Relaxed structures: P63/mmc Al5C3N(0001) on P4/nmm ThOTe(001)

9 cells of Al5C3N(0001) on 5 of ThOTe(001), with [1-100] along [110]; the film is strained by +1.5% and −2.3% in the plane and +0.3% along its normal. The learned potential PET-MAD placed the film on the substrate, for up to three pairs of terminations. DFT then relaxed up to 6 Å on each side of the interface, with the rest of the substrate held and the rest of the film rigid, and the same atoms of each slab alone.

The interface (90 Al, 54 C, 18 N, 30 O, 30 Te and 30 Th atoms), relaxed in r2SCAN+rVV10:
252
Lattice="4.1307 4.1307 0 -12.3922 8.2614 0 0 0 56" pbc="T T F"
Te -2.068 4.131 6.611
Te 2.063 4.131 6.611
Te -10.329 8.262 6.611
Te -6.199 8.262 6.611
Te -2.068 8.262 6.611
Th -0.004 2.065 8.162
Th -8.265 6.196 8.162
Th -4.134 6.196 8.162
Th -0.004 6.196 8.162
Th -8.265 10.326 8.162
O -2.066 2.066 9.404
O 2.065 2.066 9.404
O -4.131 4.13 9.403
O 0 4.13 9.403
O 4.131 4.13 9.403
O -6.197 6.196 9.404
O -2.066 6.196 9.404
O -8.261 8.261 9.403
O -4.131 8.261 9.403
O -6.196 10.327 9.404
Th -2.068 4.132 10.672
Th 2.063 4.132 10.672
Th -10.329 8.262 10.672
Th -6.199 8.262 10.672
Th -2.068 8.262 10.672
Te 0 2.065 12.14
Te -8.261 6.196 12.14
Te -4.131 6.196 12.14
Te 0 6.196 12.14
Te -8.261 10.327 12.14
Te -6.196 4.131 14.267
Te -2.065 4.131 14.267
Te 2.065 4.131 14.267
Te -10.327 8.261 14.267
Te -6.196 8.261 14.267
Th 0 2.065 15.756
Th -8.261 6.196 15.756
Th -4.131 6.196 15.756
Th 0 6.196 15.756
Th -8.261 10.327 15.756
O 0 0 17.037
O -2.065 2.065 17.037
O 2.065 2.065 17.037
O -4.131 4.131 17.037
O 0 4.131 17.037
O -6.196 6.196 17.037
O -2.065 6.196 17.037
O -8.261 8.261 17.037
O -4.131 8.261 17.037
O -6.196 10.327 17.037
Th -6.196 4.131 18.317
Th -2.065 4.131 18.317
Th 2.065 4.131 18.317
Th -10.327 8.261 18.317
Th -6.196 8.261 18.317
Te 0 2.065 19.806
Te -8.261 6.196 19.806
Te -4.131 6.196 19.806
Te 0 6.196 19.806
Te -8.261 10.327 19.806
Te -6.196 4.131 21.934
Te -2.065 4.131 21.934
Te 2.065 4.131 21.934
Te -10.327 8.261 21.934
Te -6.196 8.261 21.934
Th 0 2.066 23.356
Th -8.261 6.195 23.36
Th -4.13 6.196 23.358
Th -0.001 6.194 23.37
Th -8.264 10.328 23.365
O 0.001 0.004 24.669
O -2.059 2.065 24.673
O 2.06 2.065 24.66
O -4.131 4.135 24.675
O -0.001 4.123 24.663
O -6.194 6.196 24.663
O -2.072 6.194 24.667
O -8.263 8.258 24.669
O -4.129 8.26 24.662
O -6.195 10.326 24.672
Th -2.065 4.129 25.892
Th 2.065 4.128 25.9
Th -10.329 8.263 25.889
Th -6.194 8.258 25.887
Th -2.069 8.262 25.899
Te 0.016 2.073 27.498
Te -8.249 6.185 27.495
Te -4.136 6.213 27.498
Te -0.011 6.174 27.492
Te -8.284 10.327 27.494
Al 0.215 2.071 30.512
Al -7.597 5.751 30.54
Al -4.365 6.649 30.526
Al 1.128 5.292 30.601
Al -1.151 7.575 30.631
Al -8.95 11.237 30.571
Al -2.07 4.372 30.66
Al -9.871 8.042 30.659
Al -6.665 8.963 30.654
C 2.991 4.841 30.84
C -5.735 5.307 30.846
C -3.42 3.024 30.909
C -0.213 3.93 30.879
C -2.507 6.231 30.891
C -8.013 7.611 30.901
C -4.804 8.511 30.857
C -10.319 9.901 30.868
C -7.091 10.824 30.908
Al -3.44 3.001 32.837
Al -0.222 3.907 32.812
Al 2.986 4.834 32.787
Al -5.746 5.303 32.791
Al -2.534 6.219 32.822
Al -8.028 7.582 32.829
Al -4.808 8.498 32.797
Al -10.338 9.895 32.805
Al -7.118 10.808 32.836
C 0.243 2.096 33.811
C -2.047 4.394 33.82
C 1.167 5.309 33.813
C -7.556 5.767 33.813
C -4.347 6.688 33.812
C -1.134 7.611 33.815
C -9.853 8.069 33.82
C -6.635 8.982 33.817
C -8.937 11.281 33.813
Al -1.57 2.569 34.809
Al 1.647 3.499 34.808
Al -3.877 4.871 34.809
Al -0.662 5.779 34.808
Al -6.156 7.165 34.808
Al -2.947 8.09 34.809
Al -11.674 8.547 34.809
Al -8.468 9.455 34.808
Al -5.247 10.368 34.809
C -1.585 2.563 36.725
C 1.628 3.481 36.725
C -3.88 4.858 36.725
C -0.667 5.776 36.725
C -6.175 7.153 36.725
C -2.962 8.07 36.725
C -11.682 8.53 36.725
C -8.47 9.447 36.725
C -5.257 10.365 36.725
Al 0.273 2.126 37.02
Al -5.235 3.503 37.02
Al -2.022 4.421 37.02
Al 1.191 5.338 37.02
Al -7.53 5.797 37.02
Al -4.317 6.715 37.02
Al -9.825 8.092 37.02
Al -6.612 9.01 37.02
Al -8.907 11.305 37.02
N 0.272 2.127 39.017
Al -1.585 2.565 39.016
N -5.236 3.504 39.017
Al 1.628 3.483 39.016
N -2.023 4.422 39.017
Al -3.88 4.86 39.016
N 1.19 5.34 39.017
N -7.531 5.799 39.017
Al -0.667 5.778 39.016
N -4.318 6.717 39.017
Al -6.175 7.155 39.016
N -9.826 8.094 39.017
Al -2.962 8.073 39.016
Al -11.682 8.532 39.016
N -6.613 9.012 39.017
Al -8.469 9.45 39.016
Al -5.257 10.368 39.016
N -8.908 11.307 39.017
Al 0.272 2.125 41.013
Al -5.235 3.502 41.013
Al -2.022 4.42 41.013
Al 1.19 5.338 41.013
Al -7.53 5.797 41.013
Al -4.317 6.715 41.013
Al -9.825 8.092 41.013
Al -6.612 9.01 41.013
Al -8.907 11.305 41.013
C -1.586 2.562 41.309
C 1.627 3.48 41.309
C -3.88 4.857 41.309
C -0.668 5.775 41.309
C -6.175 7.152 41.309
C -2.963 8.07 41.309
C -11.683 8.529 41.309
C -8.47 9.447 41.309
C -5.257 10.365 41.309
Al -1.573 2.577 43.227
Al 1.64 3.494 43.227
Al -3.867 4.871 43.227
Al -0.655 5.789 43.227
Al -6.162 7.166 43.227
Al -2.949 8.084 43.227
Al -11.67 8.543 43.227
Al -8.457 9.461 43.227
Al -5.244 10.379 43.227
C 0.253 2.105 44.222
C -2.042 4.4 44.222
C 1.171 5.318 44.222
C -7.55 5.777 44.222
C -4.337 6.695 44.222
C -1.124 7.613 44.222
C -9.845 8.072 44.222
C -6.632 8.989 44.222
C -8.927 11.284 44.222
Al -3.433 3.008 45.214
Al -0.22 3.926 45.214
Al 2.992 4.844 45.214
Al -5.728 5.303 45.214
Al -2.515 6.221 45.214
Al -8.023 7.598 45.214
Al -4.81 8.516 45.214
Al -10.318 9.893 45.214
Al -7.105 10.81 45.214
C -3.425 3.014 47.125
C -0.212 3.932 47.125
C 3.001 4.85 47.125
C -5.72 5.309 47.125
C -2.507 6.227 47.125
C -8.015 7.604 47.125
C -4.802 8.522 47.125
C -10.309 9.899 47.125
C -7.097 10.817 47.125
Al 0.224 2.073 47.447
Al -2.071 4.368 47.447
Al 1.142 5.286 47.447
Al -7.579 5.745 47.447
Al -4.366 6.662 47.447
Al -1.153 7.58 47.447
Al -9.874 8.039 47.447
Al -6.661 8.957 47.447
Al -8.956 11.252 47.447
Al -3.432 3.007 49.341
Al -0.219 3.925 49.341
Al 2.994 4.843 49.341
Al -5.727 5.302 49.341
Al -2.514 6.22 49.341
Al -8.022 7.597 49.341
Al -4.809 8.515 49.341
Al -10.317 9.892 49.341
Al -7.104 10.81 49.341
N 0.223 2.072 49.48
N -2.072 4.367 49.48
N 1.141 5.285 49.48
N -7.579 5.744 49.48
N -4.366 6.661 49.48
N -1.154 7.579 49.48
N -9.874 8.038 49.48
N -6.661 8.956 49.48
N -8.956 11.251 49.48

The strained slab of P63/mmc Al5C3N(0001) alone (90 Al, 54 C and 18 N atoms), relaxed in r2SCAN+rVV10:
162
Lattice="4.1307 4.1307 0 -12.3922 8.2614 0 0 0 32" pbc="T T F"
Al 0.22 2.074 6.59
Al -2.076 4.369 6.589
Al 1.137 5.287 6.59
Al -7.583 5.746 6.589
Al -4.37 6.664 6.589
Al -1.157 7.582 6.589
Al -9.878 8.04 6.589
Al -6.665 8.959 6.589
Al -8.96 11.254 6.589
C -3.432 3.012 6.822
C -0.22 3.93 6.822
C 2.993 4.848 6.822
C -5.728 5.307 6.822
C -2.515 6.225 6.822
C -8.022 7.602 6.822
C -4.809 8.519 6.822
C -10.317 9.896 6.822
C -7.105 10.814 6.822
Al -3.447 2.998 8.758
Al -0.234 3.916 8.758
Al 2.979 4.834 8.758
Al -5.742 5.293 8.758
Al -2.529 6.211 8.758
Al -8.036 7.588 8.758
Al -4.823 8.505 8.758
Al -10.331 9.882 8.758
Al -7.118 10.8 8.758
C 0.241 2.096 9.76
C -2.053 4.391 9.76
C 1.159 5.309 9.76
C -7.561 5.768 9.76
C -4.348 6.686 9.76
C -1.135 7.604 9.76
C -9.856 8.063 9.76
C -6.643 8.981 9.76
C -8.938 11.275 9.76
Al -1.578 2.572 10.756
Al 1.635 3.49 10.756
Al -3.873 4.867 10.756
Al -0.66 5.785 10.756
Al -6.167 7.161 10.756
Al -2.955 8.079 10.756
Al -11.675 8.538 10.756
Al -8.462 9.456 10.756
Al -5.25 10.374 10.756
C -1.588 2.562 12.672
C 1.625 3.48 12.672
C -3.883 4.857 12.672
C -0.67 5.775 12.672
C -6.178 7.152 12.672
C -2.965 8.069 12.672
C -11.685 8.528 12.672
C -8.473 9.446 12.672
C -5.26 10.364 12.672
Al 0.27 2.125 12.967
Al -5.238 3.502 12.967
Al -2.025 4.419 12.967
Al 1.188 5.337 12.967
Al -7.533 5.796 12.967
Al -4.32 6.714 12.967
Al -9.828 8.091 12.967
Al -6.615 9.009 12.967
Al -8.91 11.304 12.967
N 0.269 2.126 14.964
Al -1.588 2.564 14.963
N -5.239 3.503 14.964
Al 1.625 3.482 14.963
N -2.026 4.421 14.964
Al -3.883 4.859 14.963
N 1.187 5.339 14.964
N -7.534 5.798 14.964
Al -0.67 5.777 14.963
N -4.321 6.716 14.964
Al -6.178 7.154 14.963
N -9.829 8.093 14.964
Al -2.965 8.072 14.963
Al -11.685 8.531 14.963
N -6.616 9.011 14.964
Al -8.473 9.449 14.963
Al -5.26 10.367 14.963
N -8.911 11.306 14.964
Al 0.269 2.124 16.96
Al -5.238 3.501 16.96
Al -2.026 4.419 16.96
Al 1.187 5.337 16.96
Al -7.533 5.796 16.96
Al -4.32 6.714 16.96
Al -9.828 8.091 16.96
Al -6.615 9.009 16.96
Al -8.91 11.303 16.96
C -1.589 2.561 17.256
C 1.624 3.479 17.256
C -3.884 4.856 17.256
C -0.671 5.774 17.256
C -6.178 7.151 17.256
C -2.966 8.069 17.256
C -11.686 8.528 17.256
C -8.473 9.446 17.256
C -5.261 10.364 17.256
Al -1.576 2.576 19.174
Al 1.637 3.493 19.174
Al -3.87 4.87 19.174
Al -0.658 5.788 19.174
Al -6.165 7.165 19.174
Al -2.953 8.083 19.174
Al -11.673 8.542 19.174
Al -8.46 9.46 19.174
Al -5.247 10.378 19.174
C 0.25 2.104 20.169
C -2.045 4.399 20.169
C 1.167 5.317 20.169
C -7.553 5.776 20.169
C -4.34 6.694 20.169
C -1.127 7.612 20.169
C -9.848 8.07 20.169
C -6.635 8.988 20.169
C -8.93 11.283 20.169
Al -3.436 3.007 21.161
Al -0.223 3.925 21.161
Al 2.989 4.843 21.161
Al -5.731 5.302 21.161
Al -2.518 6.22 21.161
Al -8.026 7.597 21.161
Al -4.813 8.514 21.161
Al -10.321 9.891 21.161
Al -7.108 10.809 21.161
C -3.428 3.013 23.072
C -0.215 3.931 23.072
C 2.998 4.849 23.072
C -5.723 5.308 23.072
C -2.51 6.226 23.072
C -8.018 7.603 23.072
C -4.805 8.521 23.072
C -10.313 9.898 23.072
C -7.1 10.816 23.072
Al 0.221 2.072 23.394
Al -2.074 4.367 23.394
Al 1.139 5.284 23.394
Al -7.582 5.743 23.394
Al -4.369 6.661 23.394
Al -1.156 7.579 23.394
Al -9.877 8.038 23.394
Al -6.664 8.956 23.394
Al -8.959 11.251 23.394
Al -3.435 3.006 25.288
Al -0.222 3.924 25.288
Al 2.99 4.842 25.288
Al -5.73 5.301 25.288
Al -2.517 6.219 25.288
Al -8.025 7.596 25.288
Al -4.812 8.514 25.288
Al -10.32 9.891 25.288
Al -7.107 10.809 25.288
N 0.22 2.071 25.427
N -2.075 4.365 25.427
N 1.138 5.283 25.427
N -7.582 5.742 25.427
N -4.37 6.66 25.427
N -1.157 7.578 25.427
N -9.877 8.037 25.427
N -6.664 8.955 25.427
N -8.959 11.25 25.427

The interface (90 Al, 54 C, 18 N, 30 O, 30 Te and 30 Th atoms), relaxed in r2SCAN+rVV10:
252
Lattice="4.1307 4.1307 0 -12.3922 8.2614 0 0 0 56" pbc="T T F"
Te -2.068 4.131 6.544
Te 2.063 4.131 6.544
Te -10.329 8.262 6.544
Te -6.199 8.262 6.544
Te -2.068 8.262 6.544
Th -0.004 2.065 8.095
Th -8.265 6.196 8.095
Th -4.134 6.196 8.095
Th -0.004 6.196 8.095
Th -8.265 10.326 8.095
O -2.066 2.066 9.337
O 2.065 2.066 9.337
O -4.131 4.13 9.336
O 0 4.13 9.336
O 4.131 4.13 9.336
O -6.197 6.196 9.337
O -2.066 6.196 9.337
O -8.261 8.261 9.336
O -4.131 8.261 9.336
O -6.196 10.327 9.337
Th -2.068 4.132 10.604
Th 2.063 4.132 10.604
Th -10.329 8.262 10.604
Th -6.199 8.262 10.604
Th -2.068 8.262 10.604
Te 0 2.065 12.072
Te -8.261 6.196 12.072
Te -4.131 6.196 12.072
Te 0 6.196 12.072
Te -8.261 10.327 12.072
Te -6.196 4.131 14.2
Te -2.065 4.131 14.2
Te 2.065 4.131 14.2
Te -10.327 8.261 14.2
Te -6.196 8.261 14.2
Th 0 2.065 15.689
Th -8.261 6.196 15.689
Th -4.131 6.196 15.689
Th 0 6.196 15.689
Th -8.261 10.327 15.689
O 0 0 16.97
O -2.065 2.065 16.97
O 2.065 2.065 16.97
O -4.131 4.131 16.97
O 0 4.131 16.97
O -6.196 6.196 16.97
O -2.065 6.196 16.97
O -8.261 8.261 16.97
O -4.131 8.261 16.97
O -6.196 10.327 16.97
Th -6.196 4.131 18.25
Th -2.065 4.131 18.25
Th 2.065 4.131 18.25
Th -10.327 8.261 18.25
Th -6.196 8.261 18.25
Te 0 2.065 19.739
Te -8.261 6.196 19.739
Te -4.131 6.196 19.739
Te 0 6.196 19.739
Te -8.261 10.327 19.739
Te -6.196 4.131 21.866
Te -2.065 4.131 21.866
Te 2.065 4.131 21.866
Te -10.327 8.261 21.866
Te -6.196 8.261 21.866
Th -0.001 2.064 23.329
Th -8.263 6.196 23.325
Th -4.131 6.195 23.326
Th 0 6.196 23.321
Th -8.261 10.327 23.321
O -2.07 2.064 24.6
O -4.13 4.128 24.6
O 0 4.134 24.609
O -6.197 6.194 24.604
O -2.063 6.196 24.605
O -8.261 8.263 24.604
O -4.132 8.261 24.605
O -10.324 10.326 24.608
O -6.198 10.327 24.6
O -8.262 12.388 24.601
Th -2.067 4.13 25.857
Th 2.064 4.13 25.852
Th -10.327 8.259 25.857
Th -6.198 8.262 25.854
Th -2.065 8.259 25.853
Te -0.014 2.052 27.424
Te -8.272 6.197 27.428
Te -4.132 6.184 27.427
Te 0.004 6.207 27.438
Te -8.251 10.329 27.437
N -2.278 2.009 30.69
N 0.939 2.938 30.701
N -4.583 4.302 30.682
N -1.376 5.214 30.676
N -6.862 6.605 30.698
N -3.655 7.529 30.699
N -9.177 8.885 30.677
N -5.96 9.807 30.681
N -8.25 12.114 30.692
Al -0.92 3.366 30.82
Al 2.293 4.292 30.84
Al -6.43 4.752 30.836
Al -3.227 5.668 30.796
Al -0.007 6.576 30.761
Al -8.724 7.033 30.791
Al -5.509 7.96 30.835
Al -11.025 9.341 30.822
Al -7.816 10.254 30.764
Al -2.291 2.015 32.707
Al 0.931 2.931 32.718
Al -4.574 4.296 32.702
Al -1.369 5.225 32.699
Al -6.875 6.604 32.714
Al -3.657 7.517 32.715
Al -9.166 8.891 32.699
Al -5.964 9.817 32.701
Al -8.246 12.101 32.708
C -0.93 3.366 33.023
C 2.287 4.287 33.028
C -6.432 4.743 33.027
C -3.226 5.657 33.023
C -0.016 6.572 33.025
C -8.735 7.033 33.023
C -5.518 7.959 33.026
C -11.025 9.331 33.024
C -7.819 10.245 33.025
Al -0.919 3.377 34.936
Al 2.297 4.297 34.938
Al -6.422 4.754 34.937
Al -3.213 5.668 34.935
Al -0.003 6.586 34.936
Al -8.723 7.046 34.935
Al -5.507 7.969 34.937
Al -11.014 9.341 34.936
Al -7.805 10.257 34.936
C -2.314 1.98 35.936
C 0.899 2.898 35.936
C -4.609 4.275 35.936
C -1.396 5.192 35.936
C -6.904 6.57 35.936
C -3.691 7.487 35.936
C -9.199 8.864 35.936
C -5.986 9.782 35.936
C -8.281 12.077 35.936
Al -0.489 1.509 36.93
Al -2.784 3.804 36.93
Al 0.429 4.722 36.93
Al -5.079 6.099 36.93
Al -1.866 7.017 36.93
Al -10.586 7.476 36.93
Al -7.374 8.393 36.93
Al -4.161 9.311 36.93
Al -9.669 10.688 36.93
C -0.478 1.524 38.848
C -2.773 3.818 38.848
C 0.44 4.736 38.848
C -5.067 6.113 38.848
C -1.855 7.031 38.848
C -10.575 7.49 38.848
C -7.362 8.408 38.848
C -4.149 9.326 38.848
C -9.657 10.703 38.848
Al -2.335 1.96 39.143
Al 0.878 2.878 39.143
Al -4.63 4.255 39.143
Al -1.417 5.173 39.143
Al -6.925 6.55 39.143
Al -3.712 7.468 39.143
Al -9.22 8.845 39.143
Al -6.007 9.763 39.143
Al -8.302 12.058 39.143
Al -0.479 1.52 41.139
N -2.335 1.959 41.14
N 0.878 2.877 41.14
Al -2.773 3.815 41.139
N -4.63 4.254 41.14
Al 0.439 4.733 41.139
N -1.417 5.172 41.14
Al -5.068 6.11 41.139
N -6.924 6.548 41.14
Al -1.855 7.028 41.139
Al -10.576 7.487 41.139
N -3.712 7.467 41.14
Al -7.363 8.405 41.139
N -9.219 8.843 41.14
Al -4.15 9.323 41.139
N -6.007 9.761 41.14
Al -9.658 10.7 41.139
N -8.301 12.056 41.14
Al -2.335 1.96 43.137
Al 0.877 2.878 43.137
Al -4.63 4.255 43.137
Al -1.417 5.173 43.137
Al -6.925 6.55 43.137
Al -3.712 7.468 43.137
Al -9.22 8.845 43.137
Al -6.007 9.763 43.137
Al -8.302 12.058 43.137
C -0.478 1.524 43.433
C -2.773 3.818 43.433
C 0.44 4.736 43.433
C -5.067 6.113 43.433
C -1.855 7.031 43.433
C -10.575 7.49 43.433
C -7.362 8.408 43.433
C -4.149 9.326 43.433
C -9.657 10.703 43.433
Al -0.485 1.509 45.346
Al -2.78 3.804 45.346
Al 0.433 4.722 45.346
Al -5.075 6.099 45.346
Al -1.862 7.017 45.346
Al -10.583 7.476 45.346
Al -7.37 8.394 45.346
Al -4.157 9.312 45.346
Al -9.665 10.689 45.346
C -2.309 1.983 46.331
C 0.904 2.901 46.331
C -4.604 4.278 46.331
C -1.391 5.196 46.331
C -6.899 6.573 46.331
C -3.686 7.49 46.331
C -9.194 8.867 46.331
C -5.981 9.785 46.331
C -8.276 12.08 46.331
Al -0.916 3.375 47.34
Al 2.297 4.293 47.34
Al -6.424 4.752 47.34
Al -3.211 5.669 47.34
Al 0.002 6.587 47.34
Al -8.719 7.046 47.34
Al -5.506 7.964 47.34
Al -11.013 9.341 47.34
Al -7.801 10.259 47.34
C -0.93 3.362 49.282
C 2.283 4.28 49.282
C -6.438 4.739 49.282
C -3.225 5.657 49.282
C -0.012 6.575 49.282
C -8.732 7.034 49.282
C -5.52 7.952 49.282
C -11.027 9.329 49.282
C -7.815 10.247 49.282
Al -2.286 2.007 49.529
Al 0.927 2.925 49.529
Al -4.581 4.302 49.529
Al -1.368 5.22 49.529
Al -6.876 6.597 49.529
Al -3.663 7.514 49.529
Al -9.171 8.892 49.529
Al -5.958 9.809 49.529
Al -8.252 12.104 49.529

The strained slab of P63/mmc Al5C3N(0001) alone (90 Al, 54 C and 18 N atoms), relaxed in r2SCAN+rVV10:
162
Lattice="4.1307 4.1307 0 -12.3922 8.2614 0 0 0 32" pbc="T T F"
N -2.285 2.011 6.579
N 0.928 2.929 6.579
N -4.58 4.306 6.579
N -1.367 5.223 6.579
N -6.875 6.6 6.579
N -3.662 7.518 6.579
N -9.169 8.896 6.579
N -5.956 9.813 6.579
N -8.252 12.108 6.579
Al -0.926 3.37 6.715
Al 2.287 4.288 6.715
Al -6.433 4.747 6.715
Al -3.22 5.665 6.715
Al -0.008 6.583 6.715
Al -8.728 7.042 6.715
Al -5.515 7.96 6.715
Al -11.023 9.336 6.715
Al -7.81 10.255 6.715
Al -2.286 2.01 8.606
Al 0.927 2.928 8.606
Al -4.58 4.305 8.606
Al -1.368 5.223 8.606
Al -6.875 6.6 8.606
Al -3.662 7.518 8.606
Al -9.17 8.895 8.606
Al -5.957 9.813 8.606
Al -8.252 12.107 8.606
C -0.931 3.365 8.921
C 2.282 4.283 8.921
C -6.438 4.742 8.921
C -3.226 5.66 8.921
C -0.013 6.578 8.921
C -8.733 7.037 8.921
C -5.521 7.955 8.921
C -11.028 9.332 8.921
C -7.815 10.249 8.921
Al -0.919 3.377 10.835
Al 2.294 4.295 10.835
Al -6.427 4.754 10.835
Al -3.214 5.672 10.835
Al -0.001 6.59 10.835
Al -8.722 7.049 10.835
Al -5.509 7.967 10.835
Al -11.016 9.344 10.835
Al -7.803 10.262 10.835
C -2.314 1.982 11.831
C 0.898 2.9 11.831
C -4.609 4.277 11.831
C -1.396 5.195 11.831
C -6.904 6.572 11.831
C -3.691 7.49 11.831
C -9.199 8.866 11.831
C -5.986 9.784 11.831
C -8.281 12.079 11.831
Al -0.489 1.511 12.826
Al -2.784 3.806 12.826
Al 0.429 4.724 12.826
Al -5.079 6.101 12.826
Al -1.866 7.019 12.826
Al -10.587 7.478 12.826
Al -7.374 8.396 12.826
Al -4.161 9.314 12.826
Al -9.669 10.691 12.826
C -0.478 1.526 14.743
C -2.773 3.821 14.743
C 0.44 4.739 14.743
C -5.068 6.115 14.743
C -1.855 7.033 14.743
C -10.575 7.492 14.743
C -7.362 8.41 14.743
C -4.15 9.328 14.743
C -9.657 10.705 14.743
Al -2.335 1.963 15.039
Al 0.878 2.881 15.039
Al -4.63 4.257 15.039
Al -1.417 5.175 15.039
Al -6.925 6.552 15.039
Al -3.712 7.47 15.039
Al -9.22 8.847 15.039
Al -6.007 9.765 15.039
Al -8.302 12.06 15.039
Al -0.479 1.522 17.035
N -2.335 1.961 17.035
N 0.878 2.879 17.035
Al -2.774 3.817 17.035
N -4.63 4.256 17.035
Al 0.439 4.735 17.035
N -1.417 5.174 17.035
Al -5.069 6.112 17.035
N -6.925 6.551 17.035
Al -1.856 7.03 17.035
Al -10.576 7.489 17.035
N -3.712 7.469 17.035
Al -7.363 8.407 17.035
N -9.22 8.845 17.035
Al -4.15 9.325 17.035
N -6.007 9.763 17.035
Al -9.658 10.702 17.035
N -8.302 12.058 17.035
Al -2.336 1.962 19.032
Al 0.877 2.88 19.032
Al -4.63 4.257 19.032
Al -1.418 5.175 19.032
Al -6.925 6.552 19.032
Al -3.712 7.47 19.032
Al -9.22 8.847 19.032
Al -6.007 9.765 19.032
Al -8.302 12.06 19.032
C -0.478 1.526 19.328
C -2.773 3.821 19.328
C 0.44 4.739 19.328
C -5.068 6.115 19.328
C -1.855 7.033 19.328
C -10.575 7.492 19.328
C -7.362 8.41 19.328
C -4.15 9.328 19.328
C -9.657 10.705 19.328
Al -0.485 1.511 21.242
Al -2.78 3.806 21.242
Al 0.432 4.724 21.242
Al -5.075 6.101 21.242
Al -1.862 7.019 21.242
Al -10.583 7.478 21.242
Al -7.37 8.396 21.242
Al -4.157 9.314 21.242
Al -9.665 10.691 21.242
C -2.309 1.985 22.227
C 0.903 2.903 22.227
C -4.604 4.28 22.227
C -1.391 5.198 22.227
C -6.899 6.575 22.227
C -3.686 7.492 22.227
C -9.194 8.869 22.227
C -5.981 9.787 22.227
C -8.276 12.082 22.227
Al -0.916 3.377 23.236
Al 2.296 4.295 23.236
Al -6.424 4.754 23.236
Al -3.211 5.671 23.236
Al 0.002 6.589 23.236
Al -8.719 7.048 23.236
Al -5.506 7.966 23.236
Al -11.014 9.343 23.236
Al -7.801 10.261 23.236
C -0.93 3.364 25.178
C 2.283 4.282 25.178
C -6.438 4.741 25.178
C -3.225 5.659 25.178
C -0.012 6.577 25.178
C -8.733 7.036 25.178
C -5.52 7.954 25.178
C -11.027 9.331 25.178
C -7.815 10.249 25.178
Al -2.286 2.009 25.425
Al 0.927 2.927 25.425
Al -4.581 4.304 25.425
Al -1.368 5.222 25.425
Al -6.876 6.599 25.425
Al -3.663 7.517 25.425
Al -9.171 8.894 25.425
Al -5.958 9.812 25.425
Al -8.253 12.106 25.425
